Relaxed crystal structures

SrGa3Cr9O19 (P63/mmc), relaxed in r2SCAN+U:
{"group": "P6_3/mmc", "cell": {"a": 5.807, "c": 22.65}, "sites": [["Sr", "2c", "1/3", "2/3", 0.25], ["Ga", "2b", 0, 0, 0.25], ["Ga", "4f", "1/3", "2/3", 0.5277], ["Cr", "2a", 0, 0, 0], ["Cr", "4f", "1/3", "2/3", 0.6922], ["Cr", "12k", 0.1681, 0.3362, 0.1078], ["O", "4e", 0, 0, 0.1524], ["O", "4f", "1/3", "2/3", 0.0553], ["O", "6h", 0.8182, 0.6364, 0.25], ["O", "12k", 0.1571, 0.3142, 0.5527], ["O", "12k", 0.4937, 0.9874, 0.1513]]}

Sr4Cr3O9 (C2), relaxed in r2SCAN+U:
{"group": "C2", "cell": {"a": 16.733, "b": 9.666, "c": 7.761, "beta": 90.09}, "sites": [["Sr", "2a", 0, 0, 0], ["Sr", "2b", 0, 0.9512, 0.5], ["Sr", "4c", 0.0138, 0.3175, 0.2429], ["Sr", "4c", 0.1532, 0.8139, 0.2442], ["Sr", "4c", 0.1593, 0.4767, 0.4989], ["Sr", "4c", 0.1664, 0.7735, 0.7563], ["Sr", "4c", 0.1831, 0.4516, 0.0005], ["Cr", "2a", 0, 0.6394, 0], ["Cr", "4c", 0.0004, 0.6342, 0.6627], ["Cr", "4c", 0.1641, 0.1366, 0.772], ["Cr", "4c", 0.1661, 0.1322, 0.1118], ["Cr", "4c", 0.1677, 0.1357, 0.4387], ["O", "2b", 0, 0.476, 0.5], ["O", "4c", 0.0033, 0.7877, 0.8297], ["O", "4c", 0.0744, 0.5532, 0.8303], ["O", "4c", 0.0765, 0.5623, 0.1681], ["O", "4c", 0.0795, 0.7149, 0.5], ["O", "4c", 0.0801, 0.0712, 0.2745], ["O", "4c", 0.0913, 0.219, 0.9465], ["O", "4c", 0.1068, 0.2438, 0.6096], ["O", "4c", 0.1457, 0.9915, 0.6117], ["O", "4c", 0.1607, 0.9758, 0.9513], ["O", "4c", 0.1783, 0.2956, 0.2709], ["O", "4c", 0.2417, 0.0369, 0.2727], ["O", "4c", 0.245, 0.1988, 0.9415], ["O", "4c", 0.2489, 0.6728, 0.3938]]}

Sr3Cr2O6 (I4/mmm), relaxed in r2SCAN+U:
{"group": "I4/mmm", "cell": {"a": 3.894, "c": 19.852}, "sites": [["Sr", "2a", 0, 0, 0], ["Sr", "4e", 0, 0, 0.1806], ["Cr", "4e", 0, 0, 0.3985], ["O", "4e", 0, 0, 0.3044], ["O", "8g", 0, 0.5, 0.0855]]}

SrCr2O7 (P42/nmc), relaxed in r2SCAN+U:
{"group": "P4_2/nmc", "origin": 2, "cell": {"a": 11.153, "c": 9.599}, "sites": [["Sr", "8f", 0.0509, 0.9491, 0.25], ["Cr", "8g", 0.25, 0.1115, 0.5171], ["Cr", "8g", 0.25, 0.6005, 0.9471], ["O", "4c", 0.75, 0.25, 0.1065], ["O", "4d", 0.25, 0.25, 0.4305], ["O", "8g", 0.25, 0.006, 0.3988], ["O", "8g", 0.25, 0.5983, 0.1171], ["O", "16h", 0.0356, 0.6318, 0.6101], ["O", "16h", 0.1052, 0.1336, 0.1135]]}
